Relaxed point defects in Pt3Ge4 (R-3m)

Each is one defect in a periodic cell, named by the atoms that it adds and removes. Nearby atoms may have rearranged, and its site needn't be the most stable one. Unless it was free, the lattice is the bulk crystal's, which may come from another functional.

One interstitial F atom (FGe52Pt39), relaxed in r2SCAN with the lattice free:
92
Lattice="-6.0185 -5.9569 9.0546 -7.9959 2.4862 -8.969 2.0215 -7.956 -8.7985" pbc="T T T"
Pt -5.996 -5.691 -15.06
Ge -6.017 -5.576 -12.454
Pt -3.976 -4.407 -11.559
Pt -6.011 -7.878 -11.507
Pt -7.976 -4.298 -11.541
Ge -5.825 -3.223 -10.18
Ge 0.029 -6.786 -10.074
Ge -7.992 0.19 -10.146
Ge -10.005 -10.163 -9.994
Ge -3.926 -6.778 -10.044
Ge -7.903 -6.728 -10.025
Pt -7.443 -4.491 -8.857
Pt -5.941 -0.942 -8.921
Pt -5.862 -7.971 -8.796
Pt -1.915 -8.049 -8.787
Pt -9.994 -7.808 -8.763
Pt -3.821 -4.493 -8.837
Ge -7.927 -2.247 -7.701
Ge -7.999 -9.092 -7.574
Ge -1.956 -5.743 -7.557
Ge -4.008 -2.208 -7.63
Ge -3.962 -9.168 -7.494
Ge -5.835 -5.738 -7.509
Ge -10.017 -5.78 -7.291
Pt -8.016 -4.647 -6.184
Pt 0.004 -4.608 -6.151
Pt -6.024 -1.17 -6.207
Pt -10.024 -1.133 -6.226
Pt -10.029 -8.249 -6.054
Pt -6.037 -8.066 -6.088
Pt -1.994 -8.056 -6.064
Pt -3.98 -4.619 -6.121
Pt -7.99 -11.597 -6.033
Ge -10.015 -3.427 -5.274
Ge -8.01 0 -5.283
Ge -4.029 0.047 -5.299
Ge -11.986 -6.937 -5.163
Ge -8.053 -6.938 -5.18
Ge 0.04 -6.904 -5.174
Ge -6.009 -3.448 -5.234
Ge -1.988 -3.367 -5.248
Ge -10.014 -10.5 -5.066
Ge -6.001 -10.363 -5.128
Ge -1.96 -10.351 -5.122
Ge -4.001 -6.907 -5.138
Ge -1.977 -0.94 -3.67
Ge -12.03 -4.535 -3.562
Ge -7.989 -4.533 -3.597
Ge -3.937 -4.501 -3.556
Ge -0.004 -4.502 -3.573
Ge -10.03 -1.088 -3.614
Ge -5.989 -1.076 -3.608
Ge -3.98 -11.44 -3.453
Ge -10.002 -8.072 -3.487
Ge -5.981 -7.991 -3.502
Ge -1.976 -8.012 -3.462
Ge -7.961 -11.486 -3.437
Pt -9.996 -3.383 -2.672
Pt -1.961 -3.19 -2.682
Pt -4.001 0.158 -2.703
Pt -11.995 -6.831 -2.585
Pt -8.011 -6.82 -2.615
Pt -3.974 -6.792 -2.552
Pt -5.953 -3.373 -2.648
Pt -5.966 -10.269 -2.529
Pt -1.966 -10.306 -2.51
Ge -1.973 -5.659 -1.445
Ge -10.034 -5.696 -1.179
Ge -6.155 -5.701 -1.227
Ge -8.028 -2.271 -1.242
Ge -3.991 -2.348 -1.162
Ge -7.982 -9.231 -1.106
Ge -4.063 -9.192 -1.035
Pt -1.996 -3.631 0.027
F -1.997 -6.963 0.117
Pt -8.169 -6.946 0.102
Pt -4.547 -6.948 0.122
Pt -6.129 -3.468 0.06
Pt -10.075 -3.39 0.052
Pt -6.049 -10.498 0.185
Ge -12.019 -4.653 1.338
Ge -8.064 -4.662 1.308
Ge -4.087 -4.711 1.29
Ge -1.985 -1.276 1.258
Ge -3.998 -11.629 1.41
Ge -6.165 -8.216 1.445
Pt -4.014 -7.142 2.806
Pt -8.014 -7.032 2.823
Pt -5.98 -3.561 2.771
Ge -5.973 -5.863 3.719
Pt -5.994 -5.748 6.324
Pt -6.017 -5.963 9.043
